Relaxed structures: amorphous SiO2/HfO2 with an oxide layer of 50% Li and 50% Tm

Each slab has the added oxide between SiO2 below and HfO2 above. Learned potentials melted, quenched and relaxed it. DFT then relaxed only its middle, for up to 12 steps.

A slab (Hf24Li4O104Si24Tm4), relaxed in r2SCAN:
160
Lattice="10.5 0 0 0 10.5 0 0 0 28" pbc="T T F"
O 5.09 1.649 5.134
O 2.459 2.173 5.149
O 3.092 10.142 5.116
O 7.808 2.2 5.399
O 2.63 7.328 5.423
Si 3.602 1.123 5.619
O 10.441 2.784 5.714
O 6.095 4.151 5.66
O 2.141 4.635 5.807
O 9.418 0.23 5.877
Si 6.279 2.517 5.85
O 0.182 6.115 5.869
Si 1.507 3.139 6.046
Si 3.26 8.761 5.966
Si 9.194 1.832 6.175
Si 1.749 6.162 6.199
O 4.846 8.746 6.19
O 8.343 5.433 6.306
O 9.32 8.074 6.433
O 6.265 6.781 6.606
Si 6.777 5.261 6.651
O 7.219 9.412 6.729
Si 9.443 6.507 6.805
Si 8.832 9.543 6.83
Si 6.088 8.315 7.096
O 3.617 1.126 7.25
O 6.202 2.205 7.449
O 2.619 8.9 7.444
O 1.699 2.822 7.641
O 8.988 1.961 7.8
O 1.749 6.509 7.807
O 6.53 4.688 8.15
Si 3.077 2.262 8.277
O 9.324 9.931 8.328
O 4.138 3.494 8.377
O 9.465 6.393 8.437
Si 5.746 3.326 8.527
Si 2.61 7.685 8.519
O 5.972 8.357 8.729
O 3.969 6.852 8.832
Si 9.356 0.912 8.997
Li 7.737 5.383 9.644
O 1.361 7.96 9.622
O 0.315 0.9 9.677
O 2.812 1.67 9.737
Si 0.054 6.806 9.722
Si 5.265 7.351 9.798
O 6.183 2.872 9.995
O 8.252 1.197 10.137
O 0.694 5.443 10.234
O 6.394 6.446 10.435
O 8.57 3.852 10.598
Si 1.508 1.409 10.664
Si 7.605 2.577 10.733
O 9.561 7.465 10.801
O 4.522 8.203 10.996
Li 0.128 9 11.047
Li 7.806 7.437 11.413
O 1.016 2.629 11.529
O 1.942 0.181 11.628
Tm 10.385 4.288 11.68
O 7.262 2.256 12.269
Si 4.147 7.876 12.531
O 3.248 6.519 12.613
O 0.357 9.202 12.941
Si 1.823 9.876 13.021
O 3.238 9.076 13.13
O 5.497 7.801 13.435
O 1.221 4.891 13.533
O 8.885 3.807 13.715
Si 7.622 2.748 13.774
O 8.114 8.108 13.765
Si 2.265 6.143 13.864
O 1.276 7.326 14.279
O 1.918 0.247 14.422
O 6.177 3.195 14.437
Si 6.668 8.065 14.538
Hf 9.995 8.114 14.573
O 7.88 1.41 14.656
O 0.306 2.279 14.839
Hf 10.459 4.237 15.005
Tm 5.796 1.1 15.073
O 3.206 5.851 15.129
O 9.538 6.102 15.147
Si 0.645 0.807 15.32
Li 5.486 4.79 15.301
O 6.455 9.496 15.322
O 10.152 10.015 15.435
O 6.683 6.869 15.662
O 4.081 1.138 16.636
O 1.427 4.33 16.707
O 9.085 8.027 16.685
O 1.43 1.02 16.799
O 9.347 4.225 16.773
Hf 8.241 6.1 16.777
Tm 8.203 10.018 16.805
O 4.077 4.383 16.941
O 4.131 7.939 16.869
O 6.687 1.238 16.982
O 9.334 1.301 17
O 6.847 4.443 16.973
O 1.472 7.89 16.955
Hf 2.912 6.295 17.098
Tm 2.817 9.664 17.102
Hf 2.92 2.767 17.285
Hf 8.076 2.772 17.465
Hf 0.229 4.496 18.444
O 9.565 6.196 18.416
Hf 0.08 8.022 18.38
Hf 5.37 0.935 18.494
Hf 0.138 0.978 18.508
Hf 5.461 4.55 18.46
Hf 5.413 7.994 18.467
O 9.55 9.767 18.558
O 4.273 2.684 18.75
O 4.28 6.227 18.684
O 6.82 6.402 18.714
O 6.783 9.65 18.689
O 4.258 9.777 18.665
O 1.609 2.734 18.842
O 1.602 6.095 18.84
O 9.528 2.838 18.918
O 1.541 9.799 18.867
O 6.779 2.77 18.995
O 0.436 1.003 20.543
O 0.431 4.499 20.544
O 0.433 8.001 20.545
O 5.685 0.998 20.555
O 5.681 4.493 20.557
O 5.682 7.989 20.556
O 2.965 0.998 20.739
O 8.213 0.996 20.748
O 2.961 4.502 20.741
O 2.962 8 20.741
O 8.208 4.493 20.757
O 8.211 7.995 20.752
Hf 1.847 2.749 21.022
Hf 7.096 2.743 21.043
Hf 7.096 6.244 21.043
Hf 1.846 6.25 21.025
Hf 7.099 9.745 21.039
Hf 1.847 9.75 21.025
Hf 4.431 0.996 22.136
Hf 9.688 0.997 22.134
Hf 4.429 4.497 22.137
Hf 9.688 4.494 22.135
Hf 4.43 7.996 22.137
Hf 9.686 7.996 22.135
O 0.483 2.749 22.501
O 5.726 2.743 22.516
O 0.482 6.247 22.501
O 5.727 6.242 22.516
O 5.726 9.746 22.506
O 0.482 9.752 22.5
O 3.284 2.749 22.552
O 8.541 2.743 22.569
O 8.542 6.247 22.565
O 3.284 6.25 22.556
O 3.283 9.748 22.559
O 8.54 9.748 22.565

A slab (Hf24Li4O104Si24Tm4), relaxed in r2SCAN:
160
Lattice="10.5 0 0 0 10.5 0 0 0 28" pbc="T T F"
O 4.387 8.602 5.074
O 2.157 7.042 5.214
O 7.006 9.18 5.239
O 1.742 9.541 5.293
O 4.971 0.527 5.485
O 9.665 8.575 5.502
Si 2.89 8.423 5.65
Si 5.517 9.542 5.791
O 5.868 2.868 5.929
O 10.315 5.756 5.894
O 10.125 0.453 6.022
O 2.182 4.626 5.954
O 7.888 6.806 5.998
O 8.047 4.34 6.099
Si 8.16 8.385 6.073
Si 0.329 9.527 6.112
O 3.144 2.26 6.237
Si 1.388 6 6.192
Si 4.702 1.822 6.396
O 0.4 2.81 6.413
Si 8.85 5.644 6.563
Si 1.938 3.24 6.717
Si 7.188 3.207 6.821
Si 9.874 1.693 6.994
O 8.286 2.009 6.976
O 3.113 8.473 7.267
O 5.635 9.435 7.404
O 0.643 9.047 7.65
O 1.496 6.551 7.723
O 8.072 8.752 7.667
O 4.987 1.571 7.988
O 8.966 5.626 8.186
Si 1.843 8.073 8.191
O 1.97 3.516 8.302
O 6.578 3.609 8.29
O 10.328 1.296 8.479
Si 6.776 9.222 8.531
Si 5.53 2.588 9.142
O 6.03 8.214 9.565
O 7.731 10.076 9.638
Si 9.169 6.145 9.719
O 2.151 8.123 9.713
Si 2.486 3.111 9.779
O 4.1 3.089 9.755
O 9.149 7.741 9.985
Si 0.011 1.22 10.082
O 0.117 5.579 10.167
O 10.444 10.086 10.249
O 1.558 1.865 10.335
O 6.458 2.019 10.276
Li 8.04 3.184 10.318
Si 9.023 9.315 10.45
O 8.133 5.351 10.72
O 9.339 1.91 10.922
O 2.237 4.255 10.948
Si 2.63 7.966 11.225
Si 5.67 8.238 11.178
O 4.177 7.596 11.326
Si 1.108 5.36 11.395
Tm 7.162 0.73 11.821
O 5.732 9.684 11.823
O 1.775 6.744 11.87
O 6.692 7.197 11.898
O 2.226 9.385 11.856
O 8.65 9.526 11.99
O 6.02 4.63 12.052
Si 7.226 5.698 12.079
O 0.517 4.557 12.673
O 4.016 3.084 12.923
O 6.563 2.268 13.139
Si 5.573 3.524 13.196
Hf 2.09 3.211 13.254
Li 9.763 8.778 13.263
Si 2.186 10.035 13.318
O 1.787 1.133 13.405
O 8.057 5.558 13.488
O 3.618 9.859 13.981
O 0.994 9.354 14.181
Tm 9.88 4.855 14.546
O 0.004 6.796 14.554
O 5.71 4.227 14.671
O 6.6 0.059 14.762
O 0.518 2.902 14.807
O 2.496 4.369 14.781
O 5.617 7.508 14.841
O 9.151 9.642 14.964
Hf 5.071 9.28 15.067
Tm 0.316 0.723 15.152
Tm 6.787 5.902 15.424
Si 7.954 0.022 15.605
Li 5.558 2.712 15.709
O 8.768 1.439 15.756
Hf 10.304 8.065 15.949
O 8.252 4.436 16.443
O 8.439 7.534 16.393
Hf 1.956 3.502 16.451
O 3.879 2.798 16.659
O 4.063 9.3 16.784
O 0.749 9.762 16.845
O 0.246 4.527 16.887
O 0.839 1.845 17.048
O 7.478 9.99 17.093
Hf 9.388 2.786 17.235
Li 2.244 8.336 17.398
O 0.823 7.088 17.464
O 6.49 6.237 17.672
O 7.481 2.522 17.928
Hf 7.674 7.922 18.195
Hf 0.874 0.278 18.549
Hf 7.429 4.679 18.466
O 5.419 1.132 18.634
O 9.487 1.173 18.628
Hf 4.053 2.759 18.586
Hf 0.214 5.603 18.614
Hf 4.156 10.029 18.606
O 2.756 1.125 18.679
O 2.315 3.939 18.673
Hf 7.496 0.652 18.76
O 8.886 6.343 18.781
O 9.395 3.906 19.04
O 5.662 3.886 19.119
O 5.962 9.031 19.062
O 9.026 9.116 19.093
O 2.292 9.169 19.077
O 0.52 5.133 20.711
O 4.021 5.133 20.712
O 7.523 5.13 20.712
O 0.529 10.384 20.707
O 4.028 10.379 20.708
O 7.522 10.382 20.71
O 0.521 2.607 20.905
O 4.024 2.605 20.898
O 7.519 2.604 20.903
O 0.518 7.856 20.906
O 4.022 7.854 20.908
O 7.526 7.852 20.9
Hf 2.272 3.723 21.191
Hf 5.771 3.724 21.193
Hf 9.27 3.722 21.193
Hf 2.271 8.97 21.191
Hf 5.774 8.97 21.192
Hf 9.271 8.972 21.191
Hf 0.523 1.135 22.291
Hf 4.024 1.135 22.289
Hf 7.521 1.137 22.294
Hf 0.517 6.385 22.296
Hf 4.019 6.384 22.298
Hf 7.522 6.386 22.295
O 2.276 2.28 22.715
O 5.769 2.285 22.721
O 9.27 2.285 22.72
O 2.269 5.089 22.667
O 5.768 5.092 22.668
O 9.269 5.092 22.667
O 2.265 7.531 22.721
O 5.774 7.533 22.719
O 9.267 7.537 22.726
O 2.276 10.339 22.662
O 5.775 10.342 22.664
O 9.275 10.345 22.659

A slab (Hf24Li4O104Si24Tm4), relaxed in r2SCAN:
160
Lattice="10.5 0 0 0 10.5 0 0 0 28" pbc="T T F"
O 1.002 2.716 5.118
O 2.278 7.878 5.14
O 2.104 0.169 5.181
O 9.487 4.816 5.236
O 1.642 5.239 5.247
O 3.65 2.209 5.384
O 10.461 9.365 5.443
Si 2.14 1.703 5.733
Si 0.465 4.179 5.661
Si 1.547 9.244 5.722
O 4.192 6.049 5.826
Si 2.596 6.413 5.845
O 9.032 7.354 5.826
O 7.857 9.764 5.789
O 6.905 5.936 5.884
O 5.622 3.816 5.983
Si 8.516 5.862 6.097
O 6.033 1.217 6.155
Si 4.952 2.414 6.331
Si 9.152 8.893 6.255
Si 5.515 5.344 6.498
Si 6.982 0.121 6.857
O 0.287 3.91 7.251
O 1.738 9.137 7.326
O 2.01 1.713 7.369
O 2.138 6.531 7.4
O 8.753 5.523 7.661
O 6.092 9.52 7.687
O 8.085 0.843 7.841
O 4.447 2.524 7.882
O 9.304 9.105 7.89
O 5.449 5.414 8.134
O 3.814 0.083 8.249
Si 2.284 7.912 8.222
Si 3.244 1.565 8.411
Si 9.769 4.477 8.351
O 3.886 8.082 8.471
O 6.666 3.108 8.733
Si 4.805 9.402 8.658
Si 7.85 2.038 8.983
O 9.141 3.06 8.983
Si 10.167 8.852 9.249
Si 5.949 4.448 9.382
O 1.135 8.027 9.376
O 10.342 5.294 9.627
O 2.894 1.96 9.908
O 9.118 7.923 10.078
O 10.382 10.234 10.066
O 4.6 4.029 10.198
Li 8.534 6.088 10.197
O 5.38 9.733 10.157
O 7.37 1.151 10.308
O 6.957 5.204 10.338
O 2.021 4.277 10.631
Si 3.292 3.28 10.777
Si 0.686 5.07 11.036
Si 6.522 10.472 11.08
Si 8.7 8.24 11.639
O 7.504 9.309 11.606
Si 0.267 10.315 11.679
O 1.038 6.441 11.766
O 1.808 10.032 11.947
O 10.172 4.247 12.009
Li 6.975 5.752 12.062
O 10.064 1.115 12.317
O 3.548 2.869 12.288
O 8.481 6.823 12.294
O 9.99 8.982 12.326
O 5.843 0.548 12.439
Tm 2.308 8.017 12.364
O 4.288 7.366 12.657
Li 10.23 6.831 13.237
Hf 10.1 2.803 13.308
O 5.884 5.445 13.625
Tm 4.431 3.893 13.786
Si 5.234 6.936 13.87
Si 5.819 1.004 13.998
O 1.317 2.808 13.992
O 6.088 2.6 14.075
O 1.41 7.729 14.226
O 6.494 7.916 14.161
Li 7.276 4.075 14.649
O 4.4 0.628 14.77
O 6.915 0.145 14.923
O 9.038 3.283 15
O 9.523 8.156 15.071
O 1.014 10.233 15.136
Tm 2.297 1.45 15.186
O 4.311 6.87 15.229
Si 0.612 8.697 15.213
Hf 7.624 8.863 15.375
O 3.586 3.371 15.624
O 7.915 6.027 16.668
Tm 4.96 0.022 16.82
O 0.914 2.18 16.768
O 0.791 8.2 16.811
O 6.066 8.568 16.803
Hf 9.669 3.159 16.89
O 5.95 1.945 17.026
O 0.102 5.162 17.119
Hf 4.51 7.087 17.146
O 5.334 5.17 17.191
Hf 9.536 6.978 17.325
O 8.555 8.884 17.314
Hf 4.466 3.307 17.359
O 3.36 1.319 17.45
O 8.816 1.452 17.549
O 3.579 8.973 17.635
O 2.838 6.563 18.1
O 8.232 3.759 18.261
Hf 7.02 5.322 18.424
Hf 1.733 1.798 18.529
Hf 7.225 1.908 18.547
Hf 1.835 8.579 18.485
O 2.896 3.648 18.557
Hf 1.497 5.135 18.584
Hf 7.119 8.59 18.626
O 6.215 10.464 18.893
O 8.329 6.903 18.979
O 5.724 7.068 18.971
O 1.029 10.406 18.959
O 0.421 3.371 19.079
O 5.831 3.493 19.095
O 0.496 6.992 19.059
O 1.771 1.718 20.697
O 7.018 1.714 20.685
O 1.774 5.216 20.704
O 7.021 5.221 20.688
O 1.771 8.711 20.697
O 7.019 8.713 20.692
O 4.491 1.707 20.885
O 9.747 1.717 20.887
O 4.497 5.21 20.894
O 9.748 5.213 20.891
O 4.495 8.707 20.891
O 9.746 8.715 20.885
Hf 0.365 3.465 21.185
Hf 5.608 3.459 21.169
Hf 0.365 6.964 21.182
Hf 5.614 6.96 21.179
Hf 0.362 10.464 21.177
Hf 5.609 10.46 21.174
Hf 3.027 1.706 22.282
Hf 8.274 1.714 22.271
Hf 3.03 5.207 22.287
Hf 8.275 5.213 22.274
Hf 3.027 8.706 22.282
Hf 8.277 8.714 22.274
O 6.983 3.466 22.636
O 1.735 10.463 22.648
O 6.983 10.47 22.643
O 1.735 3.459 22.66
O 4.179 3.454 22.704
O 9.423 3.463 22.706
O 1.735 6.966 22.659
O 4.179 6.956 22.709
O 6.984 6.965 22.653
O 9.424 6.966 22.7
O 4.178 10.456 22.707
O 9.424 10.464 22.7

A slab (Hf24Li4O104Si24Tm4), relaxed in r2SCAN:
160
Lattice="10.5 0 0 0 10.5 0 0 0 28" pbc="T T F"
O 3.56 4.599 5.057
O 1.228 3.155 5.26
O 6.222 5.467 5.311
O 5.62 2.829 5.383
O 1.014 5.761 5.41
O 0.452 0.403 5.654
Si 5.069 4.354 5.704
Si 2.032 4.522 5.709
O 8.871 6.285 5.725
O 6.392 0.08 5.768
O 6.923 8.059 5.832
O 0.21 8.219 5.915
Si 7.275 6.494 6.066
Si 0.953 1.858 6.221
Si 10.4 6.647 6.211
Si 6.131 1.59 6.335
Si 7.186 9.444 6.647
Si 10.399 9.663 6.587
O 2.431 1.623 6.83
O 8.786 9.761 6.758
O 7.603 1.926 6.895
O 10.278 2.245 7.275
O 4.848 4.446 7.31
O 2.263 4.556 7.321
O 5.017 1.381 7.489
O 8.531 4.134 7.65
O 7.056 6.276 7.658
Si 8.781 2.547 7.782
O 0.083 6.417 7.821
Si 3.51 1.493 8.023
O 0.661 9.747 8.033
O 6.623 9.384 8.182
Si 3.548 4.322 8.28
Si 7.683 5.137 8.589
O 3.064 0.186 8.832
O 3.448 2.837 8.927
Si 10.475 5.47 9.198
Li 9.623 7.74 9.159
O 8.508 2.185 9.326
O 0.398 3.993 9.289
Si 1.596 10.143 9.316
O 3.562 5.39 9.467
O 8.874 5.83 9.513
O 6.655 4.581 9.709
Si 7.23 9.393 9.697
O 8.787 9.132 9.852
O 0.851 0.871 10.125
O 0.804 6.511 10.124
O 6.825 0.386 10.237
Li 1.534 2.97 10.182
O 1.871 8.86 10.242
Si 7.788 1.591 10.639
O 6.379 8.373 10.677
Si 3.445 5.294 11.083
Si 1.549 7.518 11.119
Si 6.42 4.248 11.292
O 6.755 2.631 11.41
O 2.274 4.294 11.523
Si 0.147 1.131 11.606
O 9.024 1.111 11.584
O 4.85 4.645 11.589
O 3.001 6.803 11.604
Li 9.574 9.072 11.689
O 0.671 2.55 12.094
O 0.544 7.829 12.292
Si 6.71 8.483 12.266
O 7.19 4.938 12.522
O 0.629 10.388 12.508
O 8.251 8.183 12.66
O 3.213 0.507 12.755
Si 1.224 3.94 12.787
O 6.379 9.948 12.91
O 0.057 4.992 12.985
O 5.775 7.529 13.24
Li 3.839 7.304 13.444
Tm 5.048 1.012 13.502
Tm 9.751 6.801 13.637
Si 1.93 10.494 13.565
O 2.135 3.727 14.07
Hf 6.329 5.701 14.194
O 2.397 9.002 14.228
O 4.321 5.624 14.423
O 1.352 0.894 14.72
O 7.886 6.827 14.886
O 4.559 2.482 15.006
Tm 6.82 9.027 14.971
O 0.624 7.398 15.24
O 5.026 10.368 15.306
O 7.981 0.11 15.494
Hf 3.491 4.153 15.46
Si 1.808 8.434 15.643
O 6.594 4.868 15.956
Tm 0.758 1.246 16.671
Hf 4.42 1.172 16.717
O 1.942 4.758 16.675
O 2.607 7.445 16.71
O 6.258 7.793 16.695
O 9.462 2.481 16.796
O 9.528 5.127 16.835
O 1.699 9.664 16.75
O 2.678 2.226 16.86
Hf 7.747 6.232 16.987
O 9.369 7.594 17.036
O 6.186 1.96 17.088
Hf 8.085 1.046 17.183
Hf 0.641 6.235 17.238
O 4.335 4.337 17.508
O 9.844 0.034 17.76
O 4.272 9.974 18
O 7.431 9.967 18.337
Hf 5.969 3.515 18.385
Hf 2.444 3.61 18.406
Hf 9.478 3.722 18.403
Hf 2.693 8.677 18.38
Hf 5.898 8.667 18.426
O 7.582 4.785 18.464
Hf 9.25 8.843 18.496
O 0.797 2.355 18.794
O 0.709 4.944 18.816
O 0.787 7.77 18.808
O 4.238 2.305 18.947
O 7.86 2.316 18.94
O 4.222 7.516 18.932
O 7.615 7.455 18.915
O 5.982 3.475 20.548
O 2.496 8.72 20.544
O 5.989 8.724 20.544
O 2.48 3.471 20.551
O 9.474 3.478 20.552
O 9.482 8.725 20.55
O 2.485 0.945 20.74
O 5.989 0.948 20.739
O 9.486 0.947 20.742
O 2.488 6.193 20.743
O 5.988 6.196 20.746
O 9.488 6.199 20.753
Hf 0.735 2.061 21.033
Hf 4.236 2.062 21.028
Hf 7.736 2.067 21.031
Hf 0.74 7.308 21.033
Hf 4.24 7.311 21.03
Hf 7.736 7.314 21.036
Hf 2.486 4.725 22.136
Hf 5.985 4.725 22.136
Hf 9.483 4.726 22.14
Hf 2.49 9.973 22.129
Hf 5.989 9.976 22.128
Hf 9.487 9.978 22.134
O 0.73 3.429 22.506
O 4.235 3.431 22.503
O 7.729 3.433 22.509
O 0.745 8.679 22.5
O 4.244 8.682 22.501
O 7.733 8.684 22.508
O 0.738 0.62 22.559
O 4.237 0.624 22.553
O 7.739 0.627 22.556
O 0.74 5.871 22.566
O 4.234 5.874 22.561
O 7.735 5.876 22.565

A slab (Hf24Li4O104Si24Tm4), relaxed in r2SCAN:
160
Lattice="10.5 0 0 0 10.5 0 0 0 28" pbc="T T F"
O 8.038 7.598 5.086
O 9.515 9.741 5.109
O 1.297 8.131 5.171
O 1.598 0.231 5.336
O 1.614 5.299 5.289
O 8.597 4.931 5.471
O 2.584 2.646 5.585
O 6.602 9.758 5.565
Si 8.099 9.102 5.716
Si 0.568 9.525 5.669
O 4.185 0.449 6.047
Si 8.619 6.443 6.05
Si 1.216 6.733 6.012
O 0.085 3.268 6.083
Si 1.607 3.85 6.093
Si 2.69 1.112 6.168
Si 9.147 3.828 6.547
O 10.165 6.702 6.451
O 7.977 2.748 6.713
Si 5.559 10.349 6.705
O 2.138 6.81 7.347
O 8.351 9.051 7.328
O 0.426 9.484 7.295
O 7.773 6.522 7.423
O 6.371 1.012 7.452
O 2.039 4.202 7.612
O 2.243 1.185 7.738
Li 5.536 6.015 7.715
O 9.152 0.88 7.913
Si 7.746 1.691 7.908
O 5.19 9.317 7.936
O 9.245 4.48 8.055
Si 9.56 9.828 8.083
Si 2.451 5.575 8.36
O 4.61 2.625 8.586
Si 8.066 5.465 8.603
O 4.051 5.562 8.605
O 6.657 4.666 8.682
Si 3.419 1.546 9.005
O 7.228 2.351 9.319
Si 5.883 3.346 9.379
O 9.415 9.209 9.541
Si 5.266 9.475 9.581
O 4.229 0.269 9.69
O 1.539 5.976 9.669
O 8.397 6.089 9.992
O 2.6 2.255 10.207
O 6.844 9.831 10.156
O 4.871 8.088 10.258
O 5.367 3.971 10.742
Si 8.299 9.359 10.738
Tm 4.412 6.083 10.836
O 1.269 0.179 10.87
Si 1.207 6.588 11.18
O 0.856 8.196 11.289
Si 1.842 1.585 11.478
Si 8.733 6.433 11.535
O 8.291 7.991 11.588
O 10.28 5.998 11.735
O 9.277 10.286 11.703
Si 0.413 9.663 11.796
O 2.568 6.212 11.937
O 0.665 2.473 12.082
Li 5.713 3.767 12.493
O 7.762 5.679 12.553
O 2.874 1.159 12.707
O 5.163 5.694 12.842
O 5.229 2.081 13.29
O 0.591 10.049 13.342
Tm 9.863 1.506 13.386
Li 3.221 5.374 13.55
Si 6.54 6.044 13.622
O 7.783 1.975 13.678
Si 3.68 2.008 13.853
O 2.985 3.453 14.015
Si 6.393 1.249 14.133
O 6.641 7.487 14.246
O 6.261 10.183 14.205
O 9.677 3.636 14.459
O 6.73 4.871 14.741
O 1.623 5.641 14.785
O 0.802 1.677 14.944
Hf 1.123 3.655 14.996
Tm 1.932 10.363 15.061
O 3.723 1.158 15.242
O 1.978 8.272 15.223
Hf 7.851 3.446 15.413
O 6.382 1.964 15.597
Hf 6.761 8.844 15.714
Si 2.182 6.795 15.773
O 8.595 9.289 15.816
O 3.667 6.423 16.297
O 1.192 3.795 16.996
O 1.024 10.369 17.049
O 9.025 3.621 17.064
O 6.321 7.091 17.079
O 6.097 10.367 17.121
O 3.964 3.554 17.235
O 6.472 3.712 17.205
O 9.057 6.746 17.239
O 1.197 6.781 17.151
Tm 10.145 8.619 17.152
Hf 5.103 1.833 17.271
Hf 5.027 5.357 17.464
Li 10.295 1.626 17.758
Hf 10.138 5.195 17.762
O 3.415 1.393 18.3
O 3.331 8.802 18.465
O 8.556 1.524 18.57
Hf 2.392 3.439 18.646
O 8.631 8.91 18.591
Hf 7.523 7.058 18.725
Hf 2.128 10.4 18.74
Hf 7.701 3.352 18.784
O 3.5 5.413 18.82
Hf 2.404 7.138 18.838
Hf 7.305 10.377 18.774
O 6.065 1.818 19.104
O 1.062 1.835 19.186
O 0.994 5.14 19.243
O 8.726 5.119 19.155
O 6.156 5.373 19.176
O 0.869 8.641 19.202
O 6.253 8.665 19.327
O 2.093 3.482 20.862
O 7.345 3.482 20.866
O 2.095 6.982 20.859
O 7.347 6.981 20.865
O 2.095 10.483 20.86
O 7.345 10.482 20.865
O 4.815 3.48 21.056
O 10.065 3.483 21.057
O 4.819 6.981 21.056
O 10.066 6.983 21.056
O 4.817 10.482 21.057
O 10.066 10.482 21.053
Hf 0.681 1.734 21.344
Hf 5.933 1.732 21.349
Hf 0.68 5.234 21.343
Hf 5.932 5.23 21.347
Hf 0.682 8.732 21.341
Hf 5.933 8.732 21.346
Hf 3.344 3.48 22.447
Hf 3.345 6.981 22.444
Hf 8.596 6.982 22.449
Hf 3.345 10.48 22.446
Hf 8.598 10.481 22.448
Hf 8.595 3.482 22.451
O 2.05 1.734 22.819
O 7.301 1.734 22.824
O 2.049 5.237 22.818
O 7.3 5.233 22.823
O 2.051 8.735 22.816
O 7.301 8.735 22.822
O 4.492 1.731 22.874
O 9.743 1.73 22.87
O 4.49 5.23 22.869
O 9.742 5.232 22.871
O 4.492 8.73 22.869
O 9.744 8.732 22.869

A slab (Hf24Li4O104Si24Tm4), relaxed in r2SCAN:
160
Lattice="10.5 0 0 0 10.5 0 0 0 28" pbc="T T F"
O 6.117 7.909 5.137
O 3.55 8.438 5.075
O 8.722 7.001 5.308
O 0.806 8.001 5.269
O 2.307 5.9 5.516
O 5.354 0.035 5.734
Si 2.321 7.546 5.697
O 6.654 5.325 5.777
Si 4.986 8.916 5.762
Si 7.18 6.887 5.867
O 6.625 2.439 6.139
Si 10.06 7.42 6.173
O 7.717 10.283 6.603
Si 6.469 0.862 6.659
O 0.992 3.598 6.71
Si 6.401 3.985 6.72
Si 1.484 5.181 6.765
O 0.138 6.085 6.934
O 9.618 8.591 7.225
O 4.889 4.062 7.289
O 2.421 7.739 7.312
O 7.299 7.582 7.353
O 4.834 8.659 7.368
Si 8.091 9.01 7.59
O 7.447 4.266 7.919
Si 1.266 2.675 8.045
O 2.571 5.163 7.99
O 0.709 1.144 8.157
O 2.889 2.609 8.236
Si 3.432 8.661 8.162
O 2.777 10.134 8.155
O 6.251 1.048 8.284
Si 3.678 4.028 8.356
O 10.444 3.512 8.814
Si 8.755 3.59 8.976
Si 1.423 10.479 9.005
O 8.462 1.968 9.062
O 8.033 9.709 9.071
Si 7.462 0.758 9.357
O 0.635 9.162 9.362
Li 1.289 7.489 9.474
O 3.521 8.13 9.688
O 4.175 4.142 9.877
O 1.743 0.858 10.325
O 8.546 4.348 10.362
Li 9.748 9.25 10.537
O 7.194 0.65 10.943
Si 3.37 8.295 11.324
Si 4.169 3.718 11.448
O 1.841 7.663 11.501
O 9.685 7.341 11.642
Si 0.926 1.072 11.699
O 4.359 2.132 11.706
O 6.915 6.85 11.733
O 0.082 2.415 11.905
O 3.623 9.769 11.893
O 4.38 7.235 11.966
O 10.423 10.314 12.016
O 2.751 4.109 12.12
O 5.295 4.703 12.1
Tm 9.167 3.845 12.285
Si 6.973 1.039 12.503
Si 5.548 6.26 12.479
Si 8.308 7.084 12.527
Si 0.638 7.205 12.514
Si 3.88 0.796 12.639
O 2.184 1.099 12.714
O 0.723 5.565 12.729
O 7.322 2.622 12.752
O 5.563 0.37 12.95
Si 2.09 4.858 13.376
O 8.476 5.723 13.44
O 7.943 0.436 13.735
O 8.206 8.224 13.652
O 0.553 8.021 13.858
Tm 9.894 9.796 13.961
O 3.02 5.926 14.096
O 5.761 6.377 14.091
Li 6.737 9.312 14.199
O 3.754 1.222 14.308
Li 1.735 1.917 14.274
O 1.55 3.837 14.529
O 9.393 3.481 14.658
Tm 7.649 2.405 14.913
Hf 7.479 6.225 15.188
O 0.507 0.56 15.338
O 6.725 4.294 15.557
Si 4.078 1.038 15.842
O 6.839 8.065 15.804
Hf 0.168 4.318 15.925
O 5.706 1.175 16.026
Tm 3.768 6.026 16.04
O 9.18 5.732 16.448
O 3.316 10.237 16.499
O 3.132 2.147 16.672
O 1.743 5.687 16.768
Hf 1.304 0.845 17.075
O 7.944 2.444 17.139
O 0.342 2.771 17.139
O 4.355 7.714 17.332
O 4.46 4.442 17.395
O 8.116 9.734 17.433
Hf 6.397 4.043 17.512
O 6.827 6.085 17.493
Hf 6.349 8.123 17.646
Hf 6.732 0.754 17.825
O 1.159 9.467 17.831
O 5.402 9.844 18.339
Hf 3.316 9.307 18.368
O 5.568 2.374 18.483
Hf 8.752 6.048 18.53
O 10.337 0.852 18.616
Hf 3.632 2.791 18.607
O 10.302 7.384 18.61
Hf 9.366 2.64 18.692
O 10.278 4.675 18.719
Hf 1.405 6.013 18.684
Hf 9.679 9.391 18.717
O 2.777 0.899 19.001
O 7.787 4.235 19.101
O 2.455 4.311 19.211
O 2.479 7.672 19.212
O 7.827 7.843 19.152
O 7.951 1.07 19.303
O 3.873 2.582 20.823
O 9.122 2.579 20.821
O 3.874 6.071 20.821
O 9.122 6.076 20.821
O 3.876 9.572 20.817
O 9.128 9.574 20.821
O 1.343 2.575 21.012
O 6.594 2.576 21.015
O 1.344 6.074 21.012
O 6.595 6.074 21.018
O 1.348 9.575 21.02
O 6.599 9.573 21.01
Hf 2.46 0.826 21.302
Hf 7.712 0.826 21.297
Hf 2.463 4.325 21.304
Hf 7.712 4.325 21.304
Hf 2.463 7.823 21.299
Hf 7.715 7.824 21.303
Hf 5.125 2.575 22.408
Hf 10.374 2.575 22.406
Hf 5.125 6.073 22.409
Hf 10.376 6.074 22.407
Hf 5.128 9.572 22.401
Hf 10.375 9.573 22.408
O 1.019 0.826 22.831
O 3.829 0.827 22.773
O 6.27 0.822 22.823
O 9.076 0.828 22.774
O 1.023 4.322 22.829
O 3.83 4.332 22.782
O 6.274 4.321 22.833
O 9.081 4.332 22.779
O 1.025 7.822 22.829
O 3.832 7.825 22.772
O 6.275 7.826 22.83
O 9.082 7.827 22.778
